Relaxed surfaces of Ni20As17Te8 (P-3m1)

Miller indices refer to the conventional cell with roughly a = 7.3 Å, c = 16.1 Å. A slab's termination, or an adsorbate's site, needn't be the most stable one. Unless it was free, the lattice is the bulk crystal's, which may come from another functional.

A (0001) slab (34 As, 40 Ni and 16 Te atoms), relaxed in RPBE:
90
Lattice="7.4427 0 0 0 12.8912 0 0 0 31.4034" pbc="T T F"
As 0 12.623 8.054
Te 0 10.133 8.951
Te 2.015 1.195 9.154
Te 5.427 1.195 9.154
Te 3.721 10.648 9.219
Te 0 4.34 9.257
Te 3.721 4.312 9.335
Te 1.902 7.412 9.299
Te 5.541 7.412 9.299
Ni 0 0.24 10.534
Ni 1.848 9.629 10.647
Ni 5.595 9.629 10.647
Ni 3.721 12.82 10.585
Ni 1.798 3.24 10.709
Ni 5.645 3.24 10.709
Ni 0 6.428 10.722
Ni 3.721 6.407 10.782
As 1.839 11.802 11.804
As 5.604 11.802 11.804
As 3.721 2.127 11.891
As 3.721 8.606 11.92
As 0 2.182 12.015
As 1.859 5.378 12.005
As 5.584 5.378 12.005
As 0 8.581 11.973
Ni 0 12.831 13.059
Ni 3.721 12.812 13.095
Ni 1.897 3.221 13.198
Ni 5.545 3.221 13.198
Ni 0 6.462 13.233
Ni 1.861 9.689 13.165
Ni 5.581 9.689 13.165
Ni 3.721 6.497 13.267
As 1.878 1.05 14.407
As 5.565 1.05 14.407
As 0 10.745 14.441
As 3.721 10.726 14.417
As 0 4.314 14.513
As 3.721 4.304 14.501
As 1.862 7.523 14.508
As 5.581 7.523 14.508
Ni 0 0.026 15.618
Ni 3.721 12.864 15.641
Ni 1.861 3.223 15.702
Ni 5.582 3.223 15.702
Ni 1.861 9.668 15.702
Ni 5.582 9.668 15.702
Ni 3.721 6.42 15.785
Ni 0 6.473 15.763
As 0 2.142 16.903
As 3.721 2.131 16.891
As 1.859 11.813 16.895
As 5.583 11.813 16.895
As 1.843 5.395 16.997
As 5.6 5.395 16.997
As 0 8.611 16.987
As 3.721 8.592 16.962
Ni 0 12.84 18.137
Ni 1.824 3.224 18.205
Ni 5.619 3.224 18.205
Ni 1.86 9.648 18.239
Ni 5.583 9.648 18.239
Ni 3.721 12.875 18.17
Ni 0 6.524 18.308
Ni 3.721 6.505 18.344
As 1.863 1.068 19.398
As 5.58 1.068 19.398
As 3.721 4.263 19.388
As 3.721 10.756 19.43
As 0 4.319 19.512
As 0 10.731 19.484
As 1.882 7.535 19.6
As 5.56 7.535 19.6
Ni 0 0.039 20.622
Ni 3.721 0.018 20.682
Ni 1.924 3.206 20.694
Ni 5.519 3.206 20.694
Ni 0 6.517 20.819
Ni 1.873 9.708 20.756
Ni 5.569 9.708 20.756
Ni 3.721 6.206 20.87
Te 0 2.134 22.068
Te 3.721 2.106 22.146
Te 1.82 11.925 22.104
Te 5.623 11.925 22.104
Te 1.706 5.25 22.249
Te 5.737 5.25 22.249
Te 0 8.689 22.185
Te 3.721 9.204 22.453
As 3.721 6.714 23.35

A (0001) slab with H added as an adsorbate (34 As, 1 H, 40 Ni and 16 Te atoms), relaxed in RPBE with the first 81 atoms held:
91
Lattice="7.4427 0 0 0 12.8912 0 0 0 31.4034" pbc="T T F"
As 0 12.623 6.804
Te 0 10.133 7.701
Te 2.015 1.195 7.904
Te 5.427 1.195 7.904
Te 0 4.34 8.007
Te 1.902 7.412 8.049
Te 5.541 7.412 8.049
Te 3.721 10.648 7.969
Te 3.721 4.312 8.085
Ni 0 0.24 9.284
Ni 3.721 12.82 9.335
Ni 1.848 9.629 9.397
Ni 5.595 9.629 9.397
Ni 1.798 3.24 9.459
Ni 5.645 3.24 9.459
Ni 0 6.428 9.472
Ni 3.721 6.407 9.532
As 3.721 2.127 10.641
As 1.839 11.802 10.554
As 5.604 11.802 10.554
As 0 8.581 10.723
As 3.721 8.606 10.67
As 0 2.182 10.765
As 1.859 5.378 10.755
As 5.584 5.378 10.755
Ni 0 12.831 11.809
Ni 3.721 12.812 11.845
Ni 1.897 3.221 11.948
Ni 5.545 3.221 11.948
Ni 1.861 9.689 11.915
Ni 5.581 9.689 11.915
Ni 0 6.462 11.983
Ni 3.721 6.497 12.017
As 1.878 1.05 13.157
As 5.565 1.05 13.157
As 0 10.745 13.191
As 3.721 10.726 13.167
As 0 4.314 13.263
As 3.721 4.304 13.251
As 1.862 7.523 13.258
As 5.581 7.523 13.258
Ni 0 0.026 14.368
Ni 3.721 12.864 14.391
Ni 1.861 3.223 14.452
Ni 5.582 3.223 14.452
Ni 3.721 6.42 14.535
Ni 0 6.473 14.513
Ni 1.861 9.668 14.452
Ni 5.582 9.668 14.452
As 3.721 2.131 15.641
As 1.859 11.813 15.645
As 5.583 11.813 15.645
As 0 2.142 15.653
As 1.843 5.395 15.747
As 5.6 5.395 15.747
As 0 8.611 15.737
As 3.721 8.592 15.712
Ni 0 12.84 16.887
Ni 3.721 12.875 16.92
Ni 1.824 3.224 16.955
Ni 5.619 3.224 16.955
Ni 1.86 9.648 16.989
Ni 5.583 9.648 16.989
Ni 0 6.524 17.058
Ni 3.721 6.505 17.094
As 1.863 1.068 18.148
As 5.58 1.068 18.148
As 3.721 4.263 18.138
As 0 10.731 18.234
As 3.721 10.756 18.18
As 0 4.319 18.262
As 1.882 7.535 18.35
As 5.56 7.535 18.35
Ni 0 0.039 19.372
Ni 3.721 0.018 19.432
Ni 1.924 3.206 19.444
Ni 5.519 3.206 19.444
Ni 1.873 9.708 19.506
Ni 5.569 9.708 19.506
Ni 3.721 6.206 19.62
Ni 0 6.517 19.569
Te 0.021 2.17 20.799
Te 1.838 11.884 20.842
Te 5.599 11.869 20.839
Te 3.715 2.125 20.888
Te 5.65 5.275 20.946
Te 7.395 8.702 20.907
Te 3.672 8.493 20.951
Te 1.763 5.374 21.124
As 2.744 7.002 23.116
H 1.445 7.801 23.374

A (0001) slab with H added as an adsorbate (34 As, 1 H, 40 Ni and 16 Te atoms), relaxed in RPBE with the first 81 atoms held:
91
Lattice="7.4427 0 0 0 12.8912 0 0 0 31.4034" pbc="T T F"
As 0 12.623 6.804
Te 0 10.133 7.701
Te 2.015 1.195 7.904
Te 5.427 1.195 7.904
Te 0 4.34 8.007
Te 1.902 7.412 8.049
Te 5.541 7.412 8.049
Te 3.721 10.648 7.969
Te 3.721 4.312 8.085
Ni 0 0.24 9.284
Ni 3.721 12.82 9.335
Ni 1.848 9.629 9.397
Ni 5.595 9.629 9.397
Ni 1.798 3.24 9.459
Ni 5.645 3.24 9.459
Ni 0 6.428 9.472
Ni 3.721 6.407 9.532
As 3.721 2.127 10.641
As 1.839 11.802 10.554
As 5.604 11.802 10.554
As 0 8.581 10.723
As 3.721 8.606 10.67
As 0 2.182 10.765
As 1.859 5.378 10.755
As 5.584 5.378 10.755
Ni 0 12.831 11.809
Ni 3.721 12.812 11.845
Ni 1.897 3.221 11.948
Ni 5.545 3.221 11.948
Ni 1.861 9.689 11.915
Ni 5.581 9.689 11.915
Ni 0 6.462 11.983
Ni 3.721 6.497 12.017
As 1.878 1.05 13.157
As 5.565 1.05 13.157
As 0 10.745 13.191
As 3.721 10.726 13.167
As 0 4.314 13.263
As 3.721 4.304 13.251
As 1.862 7.523 13.258
As 5.581 7.523 13.258
Ni 0 0.026 14.368
Ni 3.721 12.864 14.391
Ni 1.861 3.223 14.452
Ni 5.582 3.223 14.452
Ni 3.721 6.42 14.535
Ni 0 6.473 14.513
Ni 1.861 9.668 14.452
Ni 5.582 9.668 14.452
As 3.721 2.131 15.641
As 1.859 11.813 15.645
As 5.583 11.813 15.645
As 0 2.142 15.653
As 1.843 5.395 15.747
As 5.6 5.395 15.747
As 0 8.611 15.737
As 3.721 8.592 15.712
Ni 0 12.84 16.887
Ni 3.721 12.875 16.92
Ni 1.824 3.224 16.955
Ni 5.619 3.224 16.955
Ni 1.86 9.648 16.989
Ni 5.583 9.648 16.989
Ni 0 6.524 17.058
Ni 3.721 6.505 17.094
As 1.863 1.068 18.148
As 5.58 1.068 18.148
As 3.721 4.263 18.138
As 0 10.731 18.234
As 3.721 10.756 18.18
As 0 4.319 18.262
As 1.882 7.535 18.35
As 5.56 7.535 18.35
Ni 0 0.039 19.372
Ni 3.721 0.018 19.432
Ni 1.924 3.206 19.444
Ni 5.519 3.206 19.444
Ni 1.873 9.708 19.506
Ni 5.569 9.708 19.506
Ni 3.721 6.206 19.62
Ni 0 6.517 19.569
Te 0 2.131 20.817
Te 3.721 2.103 20.899
Te 1.837 11.965 20.869
Te 5.606 11.964 20.869
Te 1.72 5.225 20.991
Te 5.722 5.224 20.991
H 0.002 7.286 21.005
Te 0 9.109 21.164
Te 3.721 9.205 21.208
As 3.721 6.724 22.088

A (0001) slab (34 As, 40 Ni and 16 Te atoms), relaxed in RPBE with the first 81 atoms held:
90
Lattice="7.4427 0 0 0 12.8912 0 0 0 31.4034" pbc="T T F"
As 0 12.623 6.804
Te 0 10.133 7.701
Te 2.015 1.195 7.904
Te 5.427 1.195 7.904
Te 0 4.34 8.007
Te 1.902 7.412 8.049
Te 5.541 7.412 8.049
Te 3.721 10.648 7.969
Te 3.721 4.312 8.085
Ni 0 0.24 9.284
Ni 3.721 12.82 9.335
Ni 1.848 9.629 9.397
Ni 5.595 9.629 9.397
Ni 1.798 3.24 9.459
Ni 5.645 3.24 9.459
Ni 0 6.428 9.472
Ni 3.721 6.407 9.532
As 3.721 2.127 10.641
As 1.839 11.802 10.554
As 5.604 11.802 10.554
As 0 8.581 10.723
As 3.721 8.606 10.67
As 0 2.182 10.765
As 1.859 5.378 10.755
As 5.584 5.378 10.755
Ni 0 12.831 11.809
Ni 3.721 12.812 11.845
Ni 1.897 3.221 11.948
Ni 5.545 3.221 11.948
Ni 1.861 9.689 11.915
Ni 5.581 9.689 11.915
Ni 0 6.462 11.983
Ni 3.721 6.497 12.017
As 1.878 1.05 13.157
As 5.565 1.05 13.157
As 0 10.745 13.191
As 3.721 10.726 13.167
As 0 4.314 13.263
As 3.721 4.304 13.251
As 1.862 7.523 13.258
As 5.581 7.523 13.258
Ni 0 0.026 14.368
Ni 3.721 12.864 14.391
Ni 1.861 3.223 14.452
Ni 5.582 3.223 14.452
Ni 3.721 6.42 14.535
Ni 0 6.473 14.513
Ni 1.861 9.668 14.452
Ni 5.582 9.668 14.452
As 3.721 2.131 15.641
As 1.859 11.813 15.645
As 5.583 11.813 15.645
As 0 2.142 15.653
As 1.843 5.395 15.747
As 5.6 5.395 15.747
As 0 8.611 15.737
As 3.721 8.592 15.712
Ni 0 12.84 16.887
Ni 3.721 12.875 16.92
Ni 1.824 3.224 16.955
Ni 5.619 3.224 16.955
Ni 1.86 9.648 16.989
Ni 5.583 9.648 16.989
Ni 0 6.524 17.058
Ni 3.721 6.505 17.094
As 1.863 1.068 18.148
As 5.58 1.068 18.148
As 3.721 4.263 18.138
As 0 10.731 18.234
As 3.721 10.756 18.18
As 0 4.319 18.262
As 1.882 7.535 18.35
As 5.56 7.535 18.35
Ni 0 0.039 19.372
Ni 3.721 0.018 19.432
Ni 1.924 3.206 19.444
Ni 5.519 3.206 19.444
Ni 1.873 9.708 19.506
Ni 5.569 9.708 19.506
Ni 3.721 6.206 19.62
Ni 0 6.517 19.569
Te 0.026 2.184 20.803
Te 5.603 11.849 20.845
Te 1.84 11.881 20.844
Te 3.7 2.142 20.891
Te 3.708 8.484 20.921
Te 5.654 5.281 20.956
Te 0.061 8.644 21.064
Te 1.789 5.418 21.199
As 1.889 7.553 22.837
